Relaxed structures from a DFT study of the recoil ejection of Cl from the surface of hydroxylated monoclinic HfO2(-111), with 2.3 terminal OH and 2.3 bridging OH per nm², then modified (OH replaced by Cl: 0.8 per nm²)

They can include metastable forms, forms that only their symmetry keeps from distorting, and reference structures, such as a clean host or a free molecule. Many lattices were held, and may come from another functional. Learned potentials proposed many of the starting structures, and made any amorphous part.

A slab (1 Cl, 11 H, 36 Hf and 77 O atoms), relaxed in r2SCAN with the first 45 atoms held:
125
Lattice="11.8704 0 0 -4.9449 11.0328 0 0 0 25" pbc="T T F"
H 5.751 0.775 2.004
H 0.148 4.439 2
H 6.411 8.122 2.001
O 6.536 0.742 2.556
O 0.933 4.409 2.553
O 7.196 8.091 2.554
H 7.313 2.317 2.789
H 1.708 5.995 2.787
H -3.897 9.674 2.787
O 7.827 3.063 3.194
O 2.221 6.74 3.193
O -3.384 10.418 3.194
O 10.59 0.437 3.717
O 4.985 4.115 3.717
O -0.62 7.793 3.717
O 4.18 0.523 3.891
O -1.425 4.201 3.891
O 4.84 7.878 3.891
O 1.743 1.992 4.309
Hf 9.5 2.307 4.263
O 8.008 5.67 4.308
Hf 3.895 5.984 4.263
O 2.403 9.348 4.307
Hf -1.71 9.662 4.263
Hf 6.26 0.164 4.485
O 8.253 0.694 4.528
Hf 3.756 2.563 4.468
Hf 0.655 3.841 4.484
O 2.648 4.372 4.528
Hf -1.849 6.241 4.467
Hf 6.92 7.519 4.484
O -2.957 8.05 4.527
Hf 4.416 9.918 4.467
Hf 0.508 0.409 4.787
Hf 6.774 4.087 4.787
Hf 1.168 7.764 4.787
O 5.817 2.115 5.188
O 0.213 5.793 5.187
O 6.478 9.47 5.187
O -0.555 2.245 5.378
O 5.71 5.923 5.378
O 0.105 9.6 5.378
O 8.502 3.201 5.729
O 2.897 6.879 5.728
O -2.708 10.556 5.728
O 3.714 2.799 6.42
O -1.888 6.475 6.431
O 4.381 10.157 6.428
O 6.625 0.167 6.793
O 1.018 3.855 6.794
O 7.291 7.527 6.81
O 0.195 0.301 6.938
O 6.469 3.986 6.948
O 0.862 7.662 6.943
Hf 5.498 1.977 7.267
Hf -0.105 5.664 7.274
Hf 6.161 9.336 7.283
O 4.215 0.404 7.49
Hf -0.283 2.304 7.549
O -1.391 4.09 7.509
O 4.877 7.769 7.489
Hf 5.985 5.987 7.595
Hf 0.371 9.66 7.582
O 9.639 1.682 7.739
Hf 8.517 3.52 7.746
O 4.034 5.356 7.736
Hf 2.92 7.201 7.735
O -1.58 9.026 7.727
Hf -2.688 10.864 7.732
Hf 8.365 0.117 7.977
Hf 2.758 3.798 7.976
Hf -2.849 7.466 8.002
O 1.742 1.811 8.304
O 8.02 5.488 8.34
O 2.408 9.178 8.323
O 7.239 1.963 8.519
O 1.643 5.657 8.539
O -3.97 9.328 8.55
O 4.477 2.841 8.819
O -1.083 6.548 8.85
O 5.169 10.234 8.854
O -0.229 2.748 9.579
O 6.03 6.45 9.609
O 0.403 10.07 9.608
O 3.315 7.281 9.822
O -2.309 10.941 9.82
O 8.892 3.562 9.873
O 8.017 0.036 10.067
O 2.406 3.685 10.059
O -3.202 7.358 10.085
Hf 1.515 1.726 10.423
Hf 2.142 9.103 10.44
O 6.491 3.799 10.538
Hf 7.749 5.41 10.469
O 0.251 0.147 10.701
Hf 7.633 2.014 10.7
Hf 4.537 3.187 10.742
Hf 2.116 5.715 10.72
O 0.938 7.485 10.72
Hf -3.538 9.375 10.738
Hf -1.041 6.866 10.78
Hf 5.199 10.587 10.786
Hf -1.261 3.48 11.108
O 5.723 1.42 11.16
O 0.203 5.105 11.222
O 4.135 5.126 11.173
Hf 4.924 7.172 11.182
O -1.473 8.802 11.179
O 6.401 8.813 11.205
Hf -0.709 10.813 11.184
O 9.699 1.528 11.274
O 3.268 1.713 11.506
O -2.277 5.349 11.462
O 3.931 9.109 11.503
O 0.401 2.522 12.122
O 6.623 6.201 12.124
O 1.032 9.898 12.142
O 3.024 6.749 12.425
O -2.632 10.41 12.419
H 0.904 3.096 12.714
H 1.524 10.468 12.746
H 1.862 0.117 12.846
H 6.571 5.569 12.855
H 2.576 7.493 12.851
Cl 8.007 3.079 13.014
